Relaxed structures: Pm-3m YMg(100) on Fm-3m BaO(100)

1 cell of YMg(100) on 1 of BaO(100), with [001] along [011]; the film is strained by +2.6% and +2.6% in the plane and −2.8% along its normal. The learned potential PET-MAD placed the film on the substrate, for up to three pairs of terminations. DFT then relaxed up to 6 Å on each side of the interface, with the rest of the substrate held and the rest of the film rigid, and the same atoms of each slab alone.

The interface (7 Ba, 4 Mg, 7 O and 4 Y atoms), relaxed in r2SCAN+rVV10:
22
Lattice="3.9007 0 0 0 3.9007 0 0 0 46.08" pbc="T T F"
Ba 3.9 3.9 7.042
O 1.946 1.942 7.18
O 3.893 0.004 9.713
Ba 1.953 1.954 9.771
Ba 0 0 12.552
O 1.95 1.95 12.552
O 0 0 15.31
Ba 1.95 1.95 15.31
Ba 0 0 18.068
O 1.95 1.95 18.068
Ba 1.954 1.951 20.757
O 0.007 3.899 20.859
Ba 0.009 0.003 23.519
O 1.959 1.954 23.876
Y 1.96 1.954 26.049
Mg 0.011 0.004 27.867
Y 1.962 1.954 29.791
Mg 0.011 0.004 31.693
Y 1.962 1.954 33.541
Mg 0.012 0.004 35.353
Y 1.959 1.954 37.21
Mg 0.01 0.003 39.075

The strained slab of Pm-3m YMg(100) alone (4 Mg and 4 Y atoms), relaxed in r2SCAN+rVV10:
8
Lattice="3.9007 0 0 0 3.9007 0 0 0 25.92" pbc="T T F"
Y 1.965 1.958 6.485
Mg 0.015 0.008 8.247
Y 1.965 1.957 10.105
Mg 0.015 0.006 11.988
Y 1.966 1.957 13.835
Mg 0.016 0.006 15.647
Y 1.963 1.956 17.504
Mg 0.015 0.005 19.369

The interface (7 Ba, 4 Mg, 7 O and 4 Y atoms), relaxed in r2SCAN+rVV10:
22
Lattice="3.9007 0 0 0 3.9007 0 0 0 44.8" pbc="T T F"
Ba 3.9 3.9 6.591
O 1.946 1.942 6.729
O 3.893 0.004 9.263
Ba 1.953 1.954 9.321
Ba 0 0 12.101
O 1.95 1.95 12.101
O 0 0 14.859
Ba 1.95 1.95 14.859
Ba 0 0 17.617
O 1.95 1.95 17.617
O 0.004 0.002 20.382
Ba 1.952 1.949 20.379
Ba 0.004 3.899 23.112
O 1.955 1.95 23.156
Mg 1.955 1.949 25.203
Y 0.005 3.899 27.183
Mg 1.956 1.948 29.101
Y 0.005 3.898 30.909
Mg 1.956 1.948 32.757
Y 0.001 0.001 34.595
Mg 1.955 1.952 36.435
Y 0.002 0 38.19

The strained slab of Pm-3m YMg(100) alone (4 Mg and 4 Y atoms), relaxed in r2SCAN+rVV10:
8
Lattice="3.9007 0 0 0 3.9007 0 0 0 25.92" pbc="T T F"
Mg 1.957 1.946 6.468
Y 0.007 3.897 8.389
Mg 1.958 1.946 10.262
Y 0.007 3.897 12.086
Mg 1.958 1.946 13.934
Y 0.003 3.899 15.773
Mg 1.957 1.95 17.612
Y 0.004 3.898 19.367
